Relaxed structures from a DFT study of the reaction SiMe3(NMe2) → SiMe3* + NMe2* (dissociative adsorption) on bare β-Si3N4(0001)

They can include metastable forms and reference structures, such as a clean host or a free molecule. Learned potentials proposed many of the starting structures, and made any amorphous part.

A slab (C5H33N61Si46), relaxed in r2SCAN+rVV10 with the first 60 atoms held:
145
Lattice="13.1581 0 0 -6.5791 11.3953 0 0 0 25" pbc="T T F"
H 10.907 0.976 6
H 6.859 1.361 6
H 1.971 1.461 6
H 4.328 4.775 6
H 0.28 5.159 6
H 8.55 5.26 6
H -2.251 8.573 6
H 6.859 8.958 6
H 1.971 9.058 6
H 4.546 1.866 6.36
H -0.657 2.727 6.36
H 9.268 3.005 6.359
H -2.033 5.664 6.36
H 5.922 6.525 6.36
H 2.69 6.803 6.359
H 4.546 9.463 6.36
H -0.657 10.323 6.36
H -3.89 10.602 6.359
N 8.772 0 7.197
Si 10.487 0.212 7.197
Si 7.731 1.378 7.197
Si 1.52 2.207 7.197
N -0.203 2.392 7.197
N 4.609 2.426 7.197
N 8.752 2.779 7.197
N 2.193 3.798 7.197
Si 3.908 4.011 7.197
Si 1.152 5.177 7.197
Si 8.099 6.006 7.197
N -1.97 6.225 7.197
N 6.376 6.19 7.197
N 2.173 6.577 7.197
N -4.386 7.597 7.197
Si -2.672 7.809 7.197
Si 7.731 8.975 7.197
Si 1.52 9.804 7.197
N -0.203 9.989 7.197
N 4.609 10.023 7.197
N -4.406 10.375 7.197
N 4.386 0 8.649
N 10.985 1.02 8.649
N 1.97 1.372 8.649
N 6.782 1.406 8.649
Si 5.059 1.591 8.649
Si -1.152 2.42 8.649
Si 9.251 3.586 8.649
N -2.193 3.798 8.649
N 4.406 4.818 8.649
N 0.203 5.205 8.649
N 8.549 5.171 8.649
Si -1.52 5.39 8.649
Si 5.427 6.218 8.649
Si 2.672 7.384 8.649
N 4.386 7.597 8.649
N -2.173 8.617 8.649
N 1.97 8.969 8.649
N 6.782 9.003 8.649
Si 5.059 9.188 8.649
Si -1.152 10.017 8.649
Si -3.908 11.183 8.649
N 8.775 0 10.123
Si 10.506 0.184 10.072
Si 7.749 1.405 10.065
Si 1.487 2.206 10.072
N -0.236 2.353 10.118
N 4.654 2.418 10.115
N 8.742 2.818 10.112
N 2.192 3.794 10.113
Si 3.922 3.986 10.069
Si 1.17 5.199 10.067
Si 8.068 5.984 10.132
N -1.923 6.213 10.114
N 6.347 6.151 10.11
N 2.155 6.617 10.11
N 8.776 7.583 10.121
Si -2.662 7.78 10.063
Si 7.75 8.988 10.068
Si 1.486 9.805 10.071
N -0.234 9.961 10.114
N 4.651 10.014 10.113
N -4.423 10.415 10.112
N 6.808 1.305 11.53
N 2.024 1.444 11.547
N 4.307 4.841 11.531
N 0.245 5.115 11.542
N -2.262 8.638 11.523
N 6.811 8.922 11.531
N 2.012 9.027 11.539
N 4.378 0.003 11.601
N 10.907 1.017 11.553
Si 5.078 1.578 11.634
Si -1.174 2.401 11.643
Si 9.248 3.612 11.631
N -2.189 3.798 11.612
N 8.58 5.216 11.629
Si -1.488 5.381 11.63
Si 5.42 6.217 11.63
Si 2.675 7.406 11.627
N 4.379 7.599 11.574
Si 5.087 9.167 11.628
Si -1.182 10.006 11.631
Si -3.919 11.202 11.639
Si 7.959 1.401 12.759
Si 1.334 2.364 12.789
Si 3.884 3.785 12.778
Si 1.388 5.267 12.783
Si -2.732 7.576 12.752
Si -5.196 9.038 12.764
Si 1.319 9.919 12.794
Si 3.874 11.341 12.787
N 4.672 2.414 13.043
N 8.782 2.746 13.007
N 6.314 6.149 13.014
N -1.879 6.244 13.019
N 2.181 6.632 13.043
N -0.26 9.97 13.044
N 4.652 9.97 13.047
N -4.424 10.419 13.037
N -0.246 2.38 13.052
Si 7.93 6.006 13.06
N -4.385 7.595 13.213
N 2.204 3.801 13.258
N 2.194 11.35 13.262
H 7.019 3.737 14.512
H -2.773 5.199 14.65
H 9.479 3.689 14.779
N 8.268 5.425 14.846
H 6.201 7.699 14.767
C 9.558 4.705 15.155
C 7.136 4.519 15.258
H 6.212 5.091 15.314
H 7.226 9.073 15.281
H -2.457 7.167 15.609
C 6.835 8.089 15.57
H -3.285 8.731 15.589
Si 8.229 6.927 16.006
C -3.253 7.752 16.072
H 7.379 4.076 16.222
H 9.709 4.697 16.236
H 6.193 8.261 16.437
H -2.967 7.907 17.116
C 7.865 6.216 17.698
H 6.856 5.813 17.783
H 8.572 5.455 18.033
H 7.939 7.053 18.399
